Relaxed structures: Ni(111) on TiO2(110) (rutile structure)

The metal film is strained to fit the substrate, and the learned potential PET-MAD placed it. DFT then relaxed the substrate's upper half and the film's two nearest planes, with the rest of the film rigid.

The substrate's slab alone (36 O and 18 Ti atoms), relaxed in r2SCAN+rVV10:
54
Lattice="-6.4818 0 0 0 -8.8555 0 0 0 27.7023" pbc="T T F"
O -3.239 -8.846 5.5
O -3.239 -5.894 5.5
O -3.239 -2.942 5.5
O -5.279 -7.372 6.556
Ti -3.239 -7.364 6.58
O -1.199 -7.371 6.554
O -5.279 -4.42 6.556
Ti -3.239 -4.412 6.58
O -1.199 -4.42 6.554
O -5.279 -1.468 6.556
Ti -3.239 -1.46 6.58
O -1.199 -1.468 6.554
Ti -6.48 -8.854 6.844
Ti -6.48 -5.902 6.844
Ti -6.48 -2.95 6.844
O -3.239 -8.854 8.021
O -3.239 -5.902 8.021
O -3.239 -2.95 8.021
O 0 -8.854 8.69
O 0 -5.902 8.69
O 0 -2.95 8.69
O -4.509 -7.38 9.963
O -1.972 -7.38 9.963
Ti 0 -7.38 9.963
Ti -3.241 -5.904 9.963
O -4.509 -4.428 9.963
O -1.972 -4.428 9.963
Ti 0 -4.428 9.963
Ti -3.241 -2.952 9.963
O -4.509 -1.476 9.963
O -1.972 -1.476 9.963
Ti 0 -1.476 9.963
Ti -3.241 0 9.963
O 0 -8.854 11.236
O 0 -5.902 11.236
O 0 -2.95 11.236
O -3.24 -5.909 11.905
O -3.24 -2.957 11.905
O -3.24 -0.005 11.905
Ti -6.481 -8.852 13.083
Ti -6.481 -5.9 13.083
Ti -6.481 -2.948 13.083
Ti -3.24 -7.361 13.347
Ti -3.24 -4.409 13.347
Ti -3.24 -1.457 13.347
O -5.279 -7.376 13.37
O -1.2 -7.376 13.371
O -5.279 -4.425 13.37
O -1.2 -4.425 13.371
O -5.279 -1.473 13.37
O -1.2 -1.473 13.371
O -3.24 -8.849 14.428
O -3.24 -5.897 14.428
O -3.24 -2.945 14.428

The strained film alone (44 Ni atoms), relaxed in r2SCAN+rVV10:
44
Lattice="-6.4818 0 0 0 -8.8555 0 0 0 27.7023" pbc="T T F"
Ni -2.242 -8.65 16.629
Ni -6.367 -7.845 16.629
Ni -4.01 -7.04 16.629
Ni -1.653 -6.235 16.629
Ni -5.778 -5.43 16.629
Ni -3.421 -4.625 16.629
Ni -1.064 -3.82 16.629
Ni -5.188 -3.015 16.629
Ni -2.831 -2.21 16.629
Ni -0.474 -1.405 16.629
Ni -4.599 -0.6 16.629
Ni -3.637 -8.412 18.609
Ni -1.28 -7.607 18.609
Ni -5.405 -6.802 18.609
Ni -3.048 -5.997 18.609
Ni -0.691 -5.192 18.609
Ni -4.815 -4.387 18.609
Ni -2.458 -3.582 18.609
Ni -0.101 -2.777 18.609
Ni -4.226 -1.972 18.609
Ni -1.869 -1.166 18.609
Ni -5.994 -0.361 18.609
Ni -5.033 -8.175 20.599
Ni -2.676 -7.37 20.599
Ni -0.319 -6.565 20.599
Ni -4.444 -5.76 20.599
Ni -2.087 -4.955 20.599
Ni -6.211 -4.15 20.599
Ni -3.854 -3.345 20.599
Ni -1.497 -2.54 20.599
Ni -5.622 -1.735 20.599
Ni -3.265 -0.93 20.599
Ni -0.908 -0.125 20.599
Ni -2.283 -8.712 22.6
Ni -6.408 -7.907 22.6
Ni -4.051 -7.102 22.6
Ni -1.694 -6.297 22.6
Ni -5.819 -5.492 22.6
Ni -3.461 -4.687 22.6
Ni -1.104 -3.882 22.6
Ni -5.229 -3.077 22.6
Ni -2.872 -2.272 22.6
Ni -0.515 -1.467 22.6
Ni -4.64 -0.662 22.6
